Relaxed surfaces of Mo5Ge3 (I4/mcm)

Miller indices refer to the conventional cell with roughly a = 9.8 Å, c = 5.0 Å. A slab's termination, or an adsorbate's site, needn't be the most stable one. Unless it was free, the lattice is the bulk crystal's, which may come from another functional.

A (110) slab with Ge2 beyond the crystal's formula (Ge14Mo20), relaxed in r2SCAN:
34
Lattice="4.9583 0 0 2.4791 6.9632 0 0 0 28.5064" pbc="T T F"
Ge 1.24 0 7.348
Ge 3.719 0 7.348
Ge 4.958 3.482 8.225
Mo 2.479 2.141 8.447
Mo 2.479 4.823 8.447
Mo 4.958 1.113 9.454
Mo 4.958 5.85 9.454
Mo 3.74 3.482 10.731
Mo 6.177 3.482 10.731
Ge 2.479 1.14 10.79
Ge 2.479 5.823 10.79
Mo 4.958 1.059 12.13
Mo 4.958 5.904 12.13
Ge 4.958 3.482 13.08
Mo 2.479 2.154 13.19
Mo 2.479 4.809 13.19
Ge 1.24 0 14.253
Ge 3.719 0 14.253
Mo 4.958 2.154 15.316
Mo 4.958 4.809 15.316
Ge 2.479 3.482 15.427
Mo 2.479 1.059 16.376
Mo 2.479 5.904 16.376
Ge 4.958 1.14 17.716
Ge 4.958 5.823 17.716
Mo 1.261 3.482 17.776
Mo 3.698 3.482 17.776
Mo 2.479 1.113 19.053
Mo 2.479 5.85 19.053
Mo 4.958 2.141 20.059
Mo 4.958 4.823 20.059
Ge 2.479 3.482 20.281
Ge 1.24 0 21.159
Ge 3.719 0 21.159

A (110) slab with Ge6 beyond the crystal's formula (Ge30Mo40), relaxed in r2SCAN:
70
Lattice="7.3914 0 0 -3.3261 9.3421 0 0 0 30.7952" pbc="T T F"
Ge 3.506 0.549 7.46
Ge -0.38 1.157 8.458
Ge -1.229 3.524 8.453
Ge -2.056 5.85 8.524
Ge 4.424 8.118 8.523
Ge 2.444 3.493 9.43
Ge 0.82 8.092 9.355
Mo 1.95 0.653 9.474
Mo 4.649 1.626 9.469
Mo 0.358 5.356 9.602
Mo 2.883 6.243 9.607
Mo 0.189 2.705 10.609
Mo 4.697 4.298 10.597
Mo -1.443 7.388 10.625
Mo 3.022 8.981 10.634
Mo 0.378 9.318 11.832
Ge 1.083 0.407 11.911
Ge 5.466 1.962 11.911
Mo 2.862 2.347 11.876
Mo 2.043 4.655 11.89
Ge -0.586 5.053 11.944
Ge 3.822 6.627 11.941
Mo 1.194 7.024 11.88
Mo 0.165 2.693 13.285
Mo 4.731 4.322 13.281
Mo -1.5 7.363 13.287
Mo 3.07 8.991 13.289
Ge 2.452 3.491 14.219
Ge 0.778 8.199 14.222
Mo 2.016 0.724 14.328
Mo 4.543 1.62 14.329
Mo 0.372 5.4 14.341
Mo 2.86 6.287 14.337
Ge -0.415 1.168 15.398
Ge -1.244 3.504 15.396
Ge 5.309 5.838 15.399
Ge 4.48 8.174 15.397
Mo 1.205 3.055 16.458
Mo 3.694 3.943 16.454
Mo -0.478 7.723 16.466
Mo 2.049 8.618 16.467
Ge 3.288 1.143 16.574
Ge 1.613 5.851 16.577
Mo 0.995 0.351 17.506
Mo 5.565 1.979 17.508
Mo -0.666 5.021 17.514
Mo 3.9 6.649 17.511
Mo 2.871 2.318 18.915
Ge 0.244 2.715 18.854
Ge 4.651 4.29 18.851
Mo 2.022 4.687 18.905
Mo 1.203 6.995 18.919
Ge -1.401 7.38 18.884
Ge 2.982 8.935 18.884
Mo 3.688 0.024 18.963
Mo 1.044 0.362 20.161
Mo 5.508 1.954 20.171
Mo -0.632 5.044 20.198
Mo 3.876 6.637 20.186
Mo 1.182 3.099 21.189
Mo 3.707 3.986 21.193
Mo -0.584 7.716 21.326
Mo 2.116 8.689 21.321
Ge 3.245 1.25 21.44
Ge 1.621 5.85 21.365
Ge -0.359 1.225 22.272
Ge 6.121 3.492 22.272
Ge 5.295 5.819 22.343
Ge 4.446 8.186 22.337
Ge 0.559 8.793 23.336

A (110) slab with Ge8 beyond the crystal's formula (Ge32Mo40), relaxed in r2SCAN:
72
Lattice="4.9583 0 0 0 13.9264 0 0 0 35.4696" pbc="T T F"
Ge 2.479 10.466 9.694
Ge 0 12.051 9.782
Ge 1.265 0.236 10.713
Ge 3.693 0.236 10.713
Ge 1.238 6.902 10.818
Ge 3.72 6.902 10.818
Ge 2.479 3.497 11.75
Mo 2.479 9.031 11.824
Ge 0 10.379 11.778
Mo 2.479 11.888 11.84
Mo 0 2.189 11.946
Mo 0 4.822 11.942
Mo 0 12.882 12.848
Mo 0 8.027 12.93
Mo 2.479 1.1 12.99
Mo 2.479 5.866 12.967
Mo 1.261 3.481 14.244
Mo 3.698 3.481 14.244
Mo 1.229 10.455 14.193
Mo 3.73 10.455 14.193
Ge 0 1.136 14.274
Ge 0 5.817 14.293
Ge 2.479 8.117 14.252
Ge 2.479 12.784 14.251
Mo 2.479 1.066 15.626
Mo 2.479 5.903 15.63
Mo 0 8.019 15.607
Mo 0 12.866 15.593
Ge 0 10.446 16.536
Ge 2.479 3.485 16.596
Mo 0 2.157 16.683
Mo 0 4.797 16.693
Mo 2.479 9.101 16.651
Mo 2.479 11.79 16.659
Ge 1.236 0 17.735
Ge 3.722 0 17.735
Ge 1.239 6.963 17.735
Ge 3.719 6.963 17.735
Mo 2.479 2.136 18.811
Mo 2.479 4.825 18.819
Mo 0 9.129 18.777
Mo 0 11.77 18.787
Ge 0 3.48 18.933
Ge 2.479 10.441 18.874
Mo 2.479 8.023 19.839
Mo 2.479 12.861 19.843
Mo 0 1.06 19.876
Mo 0 5.908 19.863
Ge 2.479 1.143 21.218
Ge 2.479 5.809 21.218
Ge 0 8.109 21.177
Mo 1.261 10.445 21.226
Mo 3.698 10.445 21.226
Ge 0 12.79 21.195
Mo 1.229 3.471 21.276
Mo 3.73 3.471 21.276
Mo 0 5.899 22.54
Mo 2.479 8.06 22.503
Mo 2.479 12.827 22.479
Mo 0 1.045 22.621
Mo 0 9.104 23.528
Mo 0 11.738 23.524
Mo 2.479 2.038 23.63
Mo 2.479 4.895 23.646
Ge 0 3.547 23.692
Ge 2.479 10.43 23.72
Ge 1.238 7.024 24.652
Ge 3.72 7.024 24.652
Ge 1.265 13.69 24.757
Ge 3.693 13.69 24.757
Ge 0 1.875 25.687
Ge 2.479 3.46 25.776

A (110) slab with Ge10 beyond the crystal's formula (Ge34Mo40), relaxed in r2SCAN:
74
Lattice="7.3914 0 0 -3.3261 9.3421 0 0 0 35.4696" pbc="T T F"
Ge 2.355 8.74 9.596
Ge 3.416 0.683 9.678
Ge 1.364 6.333 9.723
Ge -0.242 1.287 10.758
Ge 6.121 3.511 10.754
Ge 5.258 5.814 10.788
Ge -2.765 8.178 10.823
Mo 2.02 0.708 11.831
Mo 4.636 1.589 11.81
Ge 2.451 3.514 11.824
Mo 0.283 5.381 11.831
Mo 2.908 6.35 11.824
Ge 0.723 8.149 11.767
Mo 4.717 4.302 12.939
Mo 3.044 8.991 12.896
Mo 0.175 2.72 12.965
Mo -1.479 7.34 12.992
Mo 2.866 2.343 14.226
Mo 2.039 4.668 14.23
Mo 1.2 7.019 14.207
Mo 0.374 9.333 14.21
Ge 1.076 0.4 14.251
Ge 5.473 1.958 14.251
Ge -0.576 5.043 14.268
Ge 3.812 6.609 14.255
Mo 0.162 2.688 15.633
Mo 4.729 4.312 15.633
Mo -1.5 7.359 15.639
Mo 3.072 8.992 15.601
Ge 2.446 3.503 16.564
Ge 0.791 8.173 16.563
Mo 2.026 0.712 16.665
Mo 4.542 1.605 16.676
Mo 0.357 5.399 16.674
Mo 2.875 6.298 16.67
Ge -0.409 1.164 17.734
Ge -1.243 3.503 17.732
Ge 5.309 5.839 17.737
Ge 4.475 8.178 17.736
Mo 1.191 3.044 18.8
Mo 3.709 3.943 18.796
Mo -0.477 7.738 18.794
Mo 2.039 8.63 18.805
Ge 3.274 1.169 18.907
Ge 1.62 5.839 18.906
Mo 5.565 1.983 19.831
Mo -0.664 5.03 19.836
Mo 3.903 6.654 19.837
Mo 0.993 0.35 19.869
Ge 0.253 2.733 21.215
Ge 4.641 4.299 21.201
Mo 2.027 4.675 21.24
Mo 1.199 7 21.243
Ge -1.407 7.384 21.219
Ge 2.99 8.943 21.219
Mo 3.691 0.009 21.259
Mo 2.865 2.323 21.262
Mo 5.544 2.002 22.477
Mo -0.651 5.04 22.531
Mo 3.89 6.622 22.504
Mo 1.021 0.351 22.574
Mo 1.157 2.993 23.646
Mo 3.782 3.961 23.638
Ge 1.614 5.829 23.646
Mo 2.045 8.634 23.639
Ge 3.342 1.193 23.703
Mo -0.571 7.754 23.66
Ge 6.83 1.164 24.647
Ge -1.192 3.529 24.682
Ge -2.056 5.831 24.715
Ge 4.308 8.055 24.712
Ge 2.701 3.01 25.746
Ge 0.65 8.66 25.792
Ge 1.71 0.602 25.874
